Relaxed structures from a DFT study of an O vacancy near the interface of amorphous Al2O3 on amorphous In3GaZn2O8

They can include metastable forms and reference structures, such as a clean host or a free molecule. Learned potentials proposed many of the starting structures, and made any amorphous part.

A reaction's end (Al52Ga10H2In30O157Zn20, charge +2), relaxed in r2SCAN:
271
Lattice="11 0 0 0 11 0 0 0 26.1985" pbc="T T T"
O 7.482 9.38 0.19
O 0.245 10.036 0.235
In 8.231 3.456 0.497
O 5.492 7.152 0.586
Zn 6.773 0.046 0.847
Zn 3.539 0.356 0.805
In 2.481 3.758 0.76
O 9.081 5.206 0.986
Ga 5.677 5.299 1.046
In 3.429 7.469 1.139
In 9.315 9.07 1.107
O 6.048 3.301 1.187
O 1.296 7.712 1.151
O 3.811 5.231 1.432
In 0.004 6.031 1.443
Zn 0.044 2.363 1.684
O 9.187 2.178 1.759
O 3.234 9.67 1.752
O 3.269 2.032 1.956
Zn 1.298 9.694 1.988
O 0.957 3.974 2.29
O 9.434 7.448 2.412
O 5.775 0.116 2.481
O 0.849 0.75 2.591
O 8.794 10.479 2.59
In 5.332 2.15 2.797
O 6.458 5.682 2.764
Zn 8.391 5.715 2.762
O 3.905 7.272 3.183
Ga 10.273 0.056 3.532
Ga 2.318 1.514 3.519
Zn 4.149 5.22 3.456
Zn 8.863 2.716 3.584
O 0.549 6.5 3.62
O 0.201 9.412 3.644
In 4.241 9.455 3.605
O 7.143 1.964 3.945
O 9.412 4.507 4.021
Ga 10.175 7.716 4.144
O 4.71 3.534 4.201
O 6.122 8.931 4.223
In 7.23 10.703 4.193
O 3.5 0.344 4.327
In 0.629 4.436 4.346
Zn 2.284 7.114 4.323
O 10.031 1.481 4.618
In 6.401 6.909 4.614
O 2.642 5.283 4.828
O 1.745 2.583 4.898
O 8.526 7.134 5.02
O 2.917 8.706 5.247
Zn 1.155 9.487 5.391
In 6.299 2.882 5.642
O 8.834 10.162 5.583
O 6.837 5.002 5.693
O 10.834 8.087 5.918
O 6.325 0.501 6.008
Zn 4.29 0.509 6.08
In 8.941 4.992 6.086
In 3.117 3.908 6.222
O 0.09 4.845 6.329
O 5.126 6.925 6.289
In 9.155 1.036 6.498
Zn 1.168 1.586 6.536
O 4.495 2.39 6.613
O 8.123 2.95 6.75
In 8.873 8.415 6.873
O 1.158 10.658 6.872
Zn 0.374 6.567 7.098
In 3.864 8.255 7.149
Zn 5.847 5.478 7.334
O 10.603 1.992 7.526
O 4.285 10.301 7.634
O 2.108 2.839 7.745
O 9.346 6.43 7.673
O 1.772 7.758 7.891
O 7.147 8.741 7.998
In 6.42 10.759 8.021
O 4.152 4.724 8.088
Ga 0.917 9.469 8.225
O 8.349 0.551 8.405
In 3.989 2.552 8.702
O 10.16 9.155 8.798
O 5.938 1.711 8.915
In 7.773 2.774 8.856
O 6.815 4.822 8.928
In 0.364 3.033 9.098
Zn 8.619 5.603 9.268
O 4.358 8.032 9.261
O 9.43 3.859 9.722
Zn 2.273 7.514 9.837
O 1.799 9.661 9.846
In 6.546 8.157 9.921
In 3.933 10.123 9.869
O 3.235 1.097 10.007
In 4.808 5.211 10.059
In 9.254 0.08 10.197
O 6.057 10.203 10.235
Ga 10.146 8.049 10.341
O 10.828 1.37 10.41
O 1.81 3.733 10.398
O 8.49 7.203 10.429
Zn 1.464 0.441 10.647
O 0.522 6.91 10.632
O 4.625 3.255 10.721
Zn 5.952 1.673 10.919
O 7.943 1.686 10.895
O 3.195 6.314 11.075
O 6.007 6.487 11.177
Ga 2.988 2.725 11.542
O 9.85 9.511 11.529
In 9.243 2.97 11.847
In 1.423 5.308 11.835
O 3.732 9.526 12
Zn 7.867 6.396 12.158
O 2.106 1.255 12.316
In 4.479 7.478 12.305
O 10.803 4.077 12.46
O 5.289 1.216 12.667
O 7.971 4.549 12.663
O 6.258 8.562 12.682
Zn 5.548 10.34 12.672
O 2.876 4.059 12.822
O 10.017 1.417 13.289
Ga 9.945 8.946 13.296
O 8.721 7.546 13.533
Ga 0.832 1.429 13.574
In 2.483 9.511 13.65
O 0.653 8.398 13.744
O 3.398 7.586 14.024
O 0.976 5.664 14.068
Ga 5.877 1.98 14.195
Al 0.005 4.234 14.178
O 5.611 3.841 14.257
Al 7.391 4.179 14.265
Zn 3.782 4.437 14.362
O 7.681 2.41 14.466
In 7.165 8.58 14.553
O 1.32 10.963 14.592
O 0.985 2.874 14.697
O 6.324 10.494 14.664
O 9.409 9.929 14.806
Al 0.789 7.112 14.959
In 9.159 1.091 15.188
O 9.606 4.437 15.256
O 7.309 5.635 15.383
Al 3.635 7.649 15.844
O 3.079 9.408 15.802
O 5.252 1.58 15.95
O 4.053 5.787 15.88
Al 9.008 5.996 15.948
O 10.236 7.284 15.86
O 5.621 7.706 15.933
O 3.036 3.538 16.242
Al 6.148 0.082 16.289
O 1.935 6.914 16.266
Al 9.774 8.981 16.299
Al 1.803 10.544 16.27
Al 1.27 2.629 16.433
Al 5.763 5.877 16.37
O 8.081 8.485 16.605
O 10.454 2.04 16.665
Al 2.404 5.207 16.683
O 7.844 0.386 16.773
O 2.105 1.154 16.891
Al 4.569 2.914 16.924
O 0.286 9.746 16.96
O 0.723 4.294 17.051
Al 9.848 3.659 17.2
O 5.75 4.224 17.22
Al 6.528 8.303 17.439
O 5.492 9.897 17.449
O 8.104 2.952 17.618
O 8.968 5.261 17.573
O 6.651 6.448 17.944
O 3.872 7.735 17.936
Al 7.341 4.506 17.988
Al 7.961 1.34 18.24
Al 4.035 9.408 18.311
O 2.566 10.302 18.317
O 4.194 2.136 18.444
O 2.583 5.281 18.447
Al 2.589 1.194 18.688
Al 0.81 9.634 18.699
O 1.443 2.554 18.895
Al 1.134 4.35 19.045
Al 2.689 6.929 18.984
O 6.468 0.815 19.083
O 10.215 3.512 19.095
O 1.339 8.023 19.216
O 6.822 8.631 19.2
O 10.112 9.082 19.263
O 9.258 0.932 19.367
Al 10.85 1.873 19.525
O 0.119 5.753 19.519
O 0.644 0.174 19.635
Al 7.243 6.932 19.609
O 7.587 4.645 19.761
Al 5.029 1.681 19.949
Al 9.479 5.024 19.872
Al 10.655 7.449 19.907
O 8.923 6.792 19.992
Al 6.378 10.23 20.004
O 4.586 9.384 20.184
Al 9.442 10.375 20.228
O 3.359 0.939 20.371
O 3.417 6.708 20.601
O 5.946 6.396 20.767
O 5.754 2.976 21.017
O 1.96 4.296 21.005
O 7.862 10.162 20.983
Al 6.407 4.652 21.068
Al 4.767 7.773 21.192
O 5.579 0.429 21.311
O 0.334 1.928 21.301
Al 3.756 10.565 21.448
Al 0.814 0.2 21.495
O 9.786 4.666 21.609
O 0.052 7.5 21.639
O 2.038 9.886 21.599
Al 2.888 5.548 21.835
O 10.26 10.408 21.782
Al 1.268 3.122 22.11
O 6.234 8.542 22.244
Al 6.439 1.745 22.326
Al 1.595 8.204 22.419
Al 10.996 5.82 22.518
O 3.616 8.231 22.563
Al 7.546 9.692 22.635
O 8.07 2.398 22.705
O 7.072 4.88 22.718
O 4.254 4.825 22.908
O 1.753 6.389 22.86
O 2.606 2.328 23.027
Al 8.765 4.238 23.021
H 6.121 7.884 22.998
O 3.938 10.922 23.267
O 0.571 4.112 23.358
O 6.955 0.156 23.5
O 0.868 0.376 23.451
O 8.854 8.924 23.548
Al 10.36 10.042 23.494
O 5.405 2.28 23.71
Al 3.918 3.247 23.686
O 9.606 5.929 23.702
Al 2.517 0.736 23.868
Al 5.801 5.36 23.861
O 0.644 8.818 23.892
O 5.5 7.036 24.142
Al 4.097 8.177 24.236
Al 8.528 1.64 24.276
Al 5.365 0.018 24.375
Al 9.168 7.407 24.476
O 9.729 0.369 24.613
O 9.308 3.403 24.612
O 5.285 9.33 24.914
Al 0.044 3.82 25.002
H 7.689 7.132 25.162
O 2.764 8.049 25.329
Al 0.439 0.58 25.436
O 3.836 3.237 25.427
O 6.168 4.56 25.367
O 2.27 0.487 25.548
O 7.38 1.882 25.606
Al 5.636 2.664 25.659
Al 6.409 8.146 25.695
Al 0.951 8.396 25.653
O 10.215 7.719 25.827
O 5.154 0.841 25.937
O 0.428 2.307 25.891
O 0.928 4.959 26.004

A reaction's end (Al52Ga10H2In30O157Zn20, charge +2), relaxed in r2SCAN:
271
Lattice="11 0 0 0 11 0 0 0 26.1985" pbc="T T T"
In 8.333 3.635 0.194
O 0.392 10.021 0.182
In 2.572 3.691 0.73
Zn 3.624 0.323 0.768
O 5.535 7.047 0.757
O 9.213 5.25 0.999
In 9.413 8.979 1.083
O 5.974 3.222 1.188
Ga 5.697 5.176 1.19
In 3.461 7.406 1.177
O 1.366 7.696 1.21
Zn 7.669 0.891 1.379
In 0.125 5.982 1.439
O 3.814 5.172 1.518
O 9.018 2.317 1.685
Zn 10.966 2.283 1.651
O 3.281 9.674 1.756
O 3.266 2.005 1.942
Zn 1.322 9.757 1.967
O 6.098 0.211 2.307
O 0.937 3.876 2.279
O 8.899 10.563 2.329
O 9.381 7.473 2.482
O 0.815 0.726 2.618
Zn 8.432 5.721 2.725
In 5.284 2.091 2.818
O 6.517 5.592 2.851
O 3.897 7.228 3.237
Ga 2.302 1.491 3.496
Zn 4.101 5.183 3.52
Zn 8.815 2.813 3.571
O 0.541 6.456 3.623
O 0.202 9.379 3.627
In 4.185 9.379 3.64
Ga 10.204 10.975 3.655
O 7.142 1.993 3.969
O 9.419 4.549 4.039
O 3.655 0.396 4.228
O 4.7 3.509 4.223
Ga 10.173 7.679 4.161
O 6.106 8.923 4.169
In 7.158 10.714 4.182
In 0.622 4.37 4.342
Zn 2.253 7.083 4.35
O 10.021 1.569 4.524
In 6.416 6.896 4.621
O 1.775 2.534 4.912
O 2.611 5.255 4.867
O 8.516 7.164 5.082
O 2.881 8.706 5.25
O 8.954 10.243 5.303
Zn 1.121 9.477 5.391
In 6.288 2.927 5.646
O 6.846 5.022 5.724
O 10.832 8.073 5.928
O 6.365 0.475 6.011
Zn 4.32 0.508 6.062
In 8.953 4.994 6.114
In 3.115 3.886 6.257
O 0.104 4.834 6.322
O 5.108 6.924 6.271
In 9.155 1.097 6.424
Zn 1.187 1.568 6.561
O 4.512 2.371 6.629
O 8.114 2.967 6.745
In 8.91 8.394 6.887
O 1.133 10.645 6.868
Zn 0.396 6.539 7.122
In 3.868 8.254 7.157
Zn 5.844 5.5 7.353
O 10.6 2.043 7.475
O 4.291 10.297 7.603
O 9.386 6.412 7.698
O 2.126 2.803 7.769
O 1.787 7.75 7.884
O 7.177 8.734 7.949
In 6.432 10.755 8.025
O 4.161 4.712 8.092
Ga 0.938 9.461 8.237
O 8.39 0.517 8.318
In 4.01 2.534 8.726
O 10.175 9.138 8.781
O 5.966 1.706 8.915
In 7.79 2.77 8.851
O 6.828 4.823 8.926
In 0.378 3.018 9.109
O 4.391 8.03 9.248
Zn 8.639 5.585 9.291
O 9.445 3.838 9.714
Zn 2.282 7.505 9.841
O 1.824 9.638 9.849
In 6.577 8.151 9.91
In 3.968 10.1 9.885
O 3.277 1.06 10.008
In 9.281 0.061 10.14
In 4.821 5.199 10.076
O 6.101 10.194 10.17
O 10.873 1.319 10.342
Ga 10.16 8.041 10.347
O 1.845 3.738 10.392
O 8.502 7.202 10.414
O 0.528 6.89 10.609
Zn 1.512 0.432 10.666
O 4.642 3.241 10.729
O 7.973 1.652 10.845
Zn 5.975 1.632 10.924
O 3.211 6.317 11.07
O 6.022 6.492 11.164
O 9.865 9.515 11.505
Ga 3.006 2.755 11.574
In 1.432 5.309 11.844
In 9.226 2.944 11.86
O 3.748 9.542 12.008
Zn 7.875 6.389 12.156
O 2.108 1.296 12.318
In 4.501 7.486 12.306
O 10.838 4.014 12.417
O 7.964 4.532 12.608
O 5.321 1.236 12.68
O 6.264 8.579 12.67
O 2.905 4.089 12.847
Zn 5.532 10.352 12.794
O 10.01 1.396 13.278
Ga 9.931 8.973 13.288
O 8.72 7.564 13.498
Ga 0.827 1.452 13.581
In 2.464 9.493 13.639
O 0.635 8.398 13.725
O 0.916 5.673 14.024
O 3.403 7.558 14.008
Al 10.95 4.241 14.141
Ga 5.899 2.067 14.187
O 5.689 3.913 14.252
Al 7.536 4.223 14.292
Zn 3.86 4.514 14.349
O 7.71 2.42 14.461
In 7.153 8.524 14.57
O 1.312 10.972 14.569
O 0.918 2.894 14.718
O 6.358 10.465 14.663
O 9.406 9.93 14.81
Al 0.763 7.109 14.941
O 9.456 4.499 15.059
In 9.149 1.081 15.2
O 7.292 5.712 15.369
O 3.067 9.417 15.73
Al 3.644 7.665 15.843
O 5.25 1.591 15.912
O 4.054 5.791 15.891
O 10.223 7.272 15.863
O 5.626 7.708 15.937
Al 8.985 5.992 15.959
O 1.928 6.91 16.226
Al 6.147 0.085 16.271
O 3.002 3.544 16.262
Al 9.77 8.976 16.3
Al 1.81 10.554 16.253
Al 5.771 5.88 16.381
Al 1.223 2.659 16.461
O 8.087 8.479 16.625
O 10.393 2.071 16.692
Al 2.39 5.215 16.672
O 7.828 0.408 16.789
O 2.045 1.169 16.884
Al 4.543 2.898 16.92
O 0.281 9.756 16.935
O 0.653 4.319 17.068
O 5.733 4.21 17.223
Al 9.788 3.6 17.383
O 5.502 9.889 17.401
Al 6.535 8.313 17.473
O 8.913 5.196 17.554
O 8.044 2.913 17.808
O 3.868 7.787 17.863
O 6.626 6.44 17.968
Al 7.276 4.488 18.084
O 2.581 10.299 18.238
Al 7.923 1.258 18.326
Al 4.077 9.447 18.324
O 4.198 2.062 18.42
O 2.564 5.325 18.431
Al 2.541 1.17 18.694
Al 0.824 9.656 18.665
O 1.431 2.591 18.861
Al 2.704 6.99 18.915
Al 1.132 4.389 19.059
O 1.32 8.028 19.133
O 6.471 0.665 19.185
O 10.182 3.516 19.204
O 6.824 8.602 19.243
O 10.137 9.12 19.265
O 9.31 0.92 19.384
O 0.075 5.76 19.526
O 0.763 0.222 19.598
Al 10.88 1.876 19.551
Al 7.227 6.88 19.66
Al 5.049 1.598 19.917
O 7.5 4.753 19.857
Al 10.674 7.476 19.888
Al 9.441 5.067 19.952
O 8.932 6.833 20.026
O 4.526 9.436 20.139
Al 6.374 10.068 20.261
Al 9.468 10.379 20.26
O 3.355 0.947 20.396
O 3.438 6.821 20.518
O 5.826 2.924 20.93
O 1.92 4.328 20.901
O 5.945 6.451 20.857
O 7.953 10.25 21.086
Al 6.155 4.699 21.206
Al 4.81 7.83 21.234
O 0.408 1.934 21.312
O 5.563 0.441 21.414
Al 0.933 0.21 21.485
Al 3.798 10.575 21.484
Al 2.968 5.553 21.643
O 0.177 7.5 21.595
O 2.107 9.867 21.592
O 9.787 4.694 21.695
O 10.401 10.399 21.742
O 6.111 8.823 21.975
Al 1.4 3.123 22.067
Al 6.397 1.803 22.248
O 4.404 4.758 22.395
Al 1.712 8.182 22.392
Al 0.154 5.832 22.462
O 3.642 8.2 22.605
Al 7.523 9.53 22.626
O 7.181 4.704 22.707
O 8.133 2.108 22.758
Al 8.753 3.812 22.813
O 1.894 6.337 22.783
O 2.769 2.419 23
O 0.671 4.091 23.311
O 3.957 10.912 23.333
O 8.933 8.82 23.404
Al 10.43 9.89 23.398
O 0.986 0.434 23.464
Al 4.103 3.431 23.55
O 5.563 2.422 23.68
O 6.985 10.915 23.706
O 10.056 6.305 23.804
Al 2.624 0.882 23.916
O 0.773 8.803 23.881
Al 6.6 5.572 24.114
Al 8.286 1.052 24.249
H 9.73 5.484 24.228
Al 4.135 8.038 24.241
O 5.567 6.943 24.308
O 9.366 3.886 24.5
Al 5.34 10.864 24.473
O 9.754 0.142 24.561
H 7.908 6.398 24.619
Al 9.101 7.579 24.679
Al 0.137 3.772 24.936
O 5.195 9.237 25.103
Al 0.468 0.545 25.334
O 3.975 3.491 25.311
O 2.814 7.898 25.356
O 6.497 4.514 25.496
O 2.279 0.756 25.604
O 7.518 1.815 25.638
Al 5.649 2.647 25.627
Al 1.049 8.358 25.648
Al 6.271 7.976 25.718
O 5.067 0.933 25.813
O 0.126 2.233 25.828
O 7.918 8.456 25.85
O 10.37 7.681 25.9
O 1.035 4.842 25.995

A reaction's end (Al52Ga10H2In30O157Zn20, charge +2), relaxed in r2SCAN:
271
Lattice="11 0 0 0 11 0 0 0 26.1985" pbc="T T T"
O 0.253 10.02 0.191
In 8.175 3.63 0.282
O 5.458 7.125 0.701
Zn 3.621 0.319 0.816
In 2.425 3.716 0.788
In 9.297 8.981 0.998
O 9.073 5.239 1.05
Ga 5.614 5.267 1.128
O 5.981 3.323 1.198
In 3.405 7.456 1.184
O 1.305 7.742 1.226
Zn 7.586 0.704 1.264
In 0.001 6.038 1.436
O 3.738 5.215 1.494
O 8.96 2.22 1.651
Zn 10.889 2.288 1.694
O 3.22 9.676 1.788
O 3.231 2.022 1.973
Zn 1.262 9.77 1.995
O 5.999 0.235 2.329
O 0.849 3.885 2.3
O 9.414 7.463 2.408
O 8.818 10.526 2.421
O 0.772 0.725 2.623
In 5.275 2.147 2.8
O 6.428 5.668 2.822
Zn 8.355 5.744 2.793
O 3.861 7.249 3.241
Ga 2.267 1.49 3.509
Zn 8.786 2.784 3.526
Zn 4.079 5.205 3.497
O 0.507 6.463 3.622
O 0.167 9.389 3.654
In 4.148 9.397 3.66
Ga 10.162 10.979 3.653
O 7.105 2.013 3.97
O 9.367 4.528 4.035
Ga 10.152 7.702 4.13
O 4.665 3.533 4.229
O 6.062 8.955 4.215
In 7.139 10.732 4.162
O 3.561 0.371 4.279
In 0.579 4.386 4.351
Zn 2.219 7.086 4.353
O 9.975 1.561 4.538
In 6.354 6.923 4.618
O 1.728 2.544 4.915
O 2.576 5.257 4.854
O 8.484 7.172 5.009
O 2.845 8.695 5.27
Zn 1.093 9.484 5.408
O 8.905 10.233 5.37
In 6.263 2.931 5.649
O 6.813 5.035 5.708
O 10.796 8.074 5.921
O 6.347 0.496 6.014
Zn 4.299 0.507 6.069
In 8.913 4.998 6.103
In 3.093 3.881 6.229
O 0.057 4.839 6.332
O 5.076 6.928 6.283
In 9.11 1.102 6.435
Zn 1.154 1.571 6.56
O 4.486 2.373 6.627
O 8.083 2.983 6.758
In 8.866 8.424 6.836
O 1.127 10.651 6.884
Zn 0.348 6.553 7.115
In 3.829 8.257 7.16
Zn 5.818 5.497 7.345
O 10.569 2.024 7.491
O 4.275 10.298 7.614
O 9.325 6.439 7.671
O 2.095 2.819 7.761
O 1.745 7.753 7.895
O 7.149 8.746 7.937
In 6.409 10.764 8.025
O 4.135 4.712 8.086
Ga 0.906 9.467 8.246
O 8.355 0.54 8.343
In 3.981 2.542 8.715
O 10.143 9.162 8.795
O 5.939 1.712 8.923
In 7.766 2.78 8.861
O 6.801 4.831 8.926
In 0.35 3.032 9.097
O 4.367 8.025 9.246
Zn 8.613 5.599 9.271
O 9.422 3.859 9.722
Zn 2.249 7.514 9.845
In 6.55 8.14 9.878
O 1.801 9.645 9.857
In 3.945 10.106 9.876
O 3.248 1.068 9.994
In 9.26 0.071 10.148
In 4.788 5.209 10.061
O 6.079 10.181 10.189
Ga 10.13 8.052 10.344
O 10.841 1.347 10.368
O 1.805 3.743 10.396
O 8.476 7.207 10.415
Zn 1.482 0.446 10.649
O 0.497 6.9 10.621
O 4.615 3.251 10.723
Zn 5.951 1.662 10.923
O 7.953 1.674 10.869
O 3.185 6.325 11.066
O 6.004 6.489 11.159
O 9.845 9.518 11.516
Ga 2.979 2.76 11.562
In 1.409 5.319 11.842
In 9.23 2.955 11.864
O 3.751 9.527 11.996
Zn 7.858 6.407 12.159
O 2.106 1.285 12.307
In 4.492 7.474 12.302
O 10.812 4.045 12.455
O 5.307 1.213 12.669
O 7.981 4.557 12.661
O 6.264 8.558 12.692
Zn 5.553 10.335 12.726
O 2.893 4.101 12.828
O 10.023 1.412 13.294
Ga 9.946 8.957 13.286
O 8.729 7.553 13.519
Ga 0.84 1.436 13.583
In 2.483 9.496 13.635
O 0.652 8.399 13.727
O 0.942 5.675 14.038
O 3.403 7.555 14.008
Ga 5.894 1.994 14.193
O 5.635 3.851 14.244
Al 10.998 4.23 14.175
Al 7.419 4.19 14.275
Zn 3.816 4.465 14.365
O 7.7 2.415 14.459
In 7.179 8.57 14.565
O 1.339 10.967 14.578
O 1.002 2.888 14.695
O 6.367 10.505 14.654
O 9.417 9.928 14.803
Al 0.796 7.115 14.946
In 9.162 1.085 15.201
O 9.595 4.431 15.25
O 7.322 5.641 15.395
O 3.106 9.412 15.731
Al 3.663 7.661 15.834
O 5.267 1.586 15.94
O 4.08 5.796 15.887
O 10.248 7.275 15.859
O 5.653 7.71 15.932
Al 9.017 5.993 15.963
O 1.955 6.92 16.239
Al 6.164 0.085 16.282
O 3.053 3.549 16.25
Al 9.795 8.977 16.29
Al 1.85 10.546 16.258
Al 1.288 2.646 16.434
Al 5.786 5.894 16.395
O 8.108 8.482 16.615
O 10.469 2.048 16.654
Al 2.434 5.226 16.68
O 7.851 0.391 16.788
O 2.106 1.163 16.879
Al 4.577 2.903 16.936
O 0.318 9.731 16.924
O 0.735 4.318 17.04
Al 9.837 3.637 17.207
O 5.755 4.226 17.235
O 5.513 9.889 17.406
Al 6.555 8.333 17.459
O 8.969 5.24 17.581
O 8.097 2.921 17.669
O 3.904 7.759 17.911
Al 7.342 4.485 18.013
O 6.663 6.466 17.966
O 2.607 10.278 18.227
Al 7.949 1.295 18.294
Al 4.098 9.427 18.339
O 4.21 2.082 18.437
O 2.602 5.308 18.445
Al 0.854 9.623 18.649
Al 2.567 1.162 18.689
O 1.481 2.591 18.869
Al 1.142 4.37 18.99
Al 2.753 6.953 18.987
O 10.237 3.512 19.077
O 6.492 0.738 19.178
O 1.369 8.017 19.197
O 6.859 8.659 19.231
O 9.333 0.921 19.343
O 10.162 9.107 19.258
O 0.792 0.215 19.533
Al 10.896 1.885 19.498
O 0.139 5.745 19.539
Al 7.267 6.961 19.626
O 7.605 4.656 19.775
Al 5.049 1.652 19.943
Al 9.487 5.021 19.855
Al 10.685 7.457 19.887
O 8.956 6.8 19.98
O 4.542 9.437 20.156
Al 9.461 10.38 20.231
Al 6.388 10.126 20.266
O 3.338 0.938 20.398
O 3.484 6.749 20.598
O 6.001 6.433 20.814
O 5.741 3.033 20.983
O 2.015 4.314 21.041
Al 6.426 4.697 21.081
O 7.962 10.28 21.089
O 0.435 1.902 21.273
Al 4.845 7.828 21.268
Al 0.965 0.19 21.373
O 5.563 0.514 21.394
Al 3.821 10.59 21.489
O 9.804 4.59 21.576
O 0.101 7.481 21.613
O 2.11 9.848 21.623
O 10.421 10.425 21.693
Al 2.966 5.581 21.825
O 6.12 8.874 21.989
Al 1.35 3.092 22.105
Al 6.376 1.878 22.306
Al 0.085 5.704 22.406
Al 1.651 8.155 22.383
O 3.616 8.144 22.62
O 7.123 4.884 22.727
Al 7.512 9.64 22.673
O 8.049 2.358 22.752
O 1.775 6.351 22.842
O 4.318 4.915 22.93
Al 8.795 4.205 23.007
O 2.664 2.327 23.065
O 0.597 4.046 23.346
O 3.968 10.909 23.314
Al 10.417 10.173 23.41
O 0.931 0.314 23.513
O 8.947 8.974 23.461
O 6.984 0.106 23.648
O 9.765 6 23.596
O 5.442 2.439 23.714
Al 3.926 3.341 23.706
Al 2.576 0.752 23.942
Al 5.886 5.415 23.891
O 0.502 8.689 23.868
Al 9.896 7.623 24.102
Al 8.304 1.373 24.24
O 5.634 7.086 24.297
Al 4.128 8.131 24.266
Al 5.366 10.956 24.484
O 9.729 0.389 24.582
O 9.293 3.573 24.633
Al 0.037 3.836 24.994
O 5.13 9.336 25.092
H 7.837 6.638 25.19
O 2.74 8.001 25.327
Al 0.444 0.597 25.433
O 3.822 3.389 25.437
O 6.256 4.568 25.397
O 2.258 0.549 25.62
O 7.373 1.855 25.667
Al 5.573 2.677 25.671
Al 0.998 8.395 25.723
H 8.194 6.441 25.826
O 10.32 7.622 25.811
Al 6.282 8.154 25.768
O 5.011 0.965 25.851
O 0.352 2.313 25.92
O 0.928 4.952 26.022
O 7.597 9.168 26.152
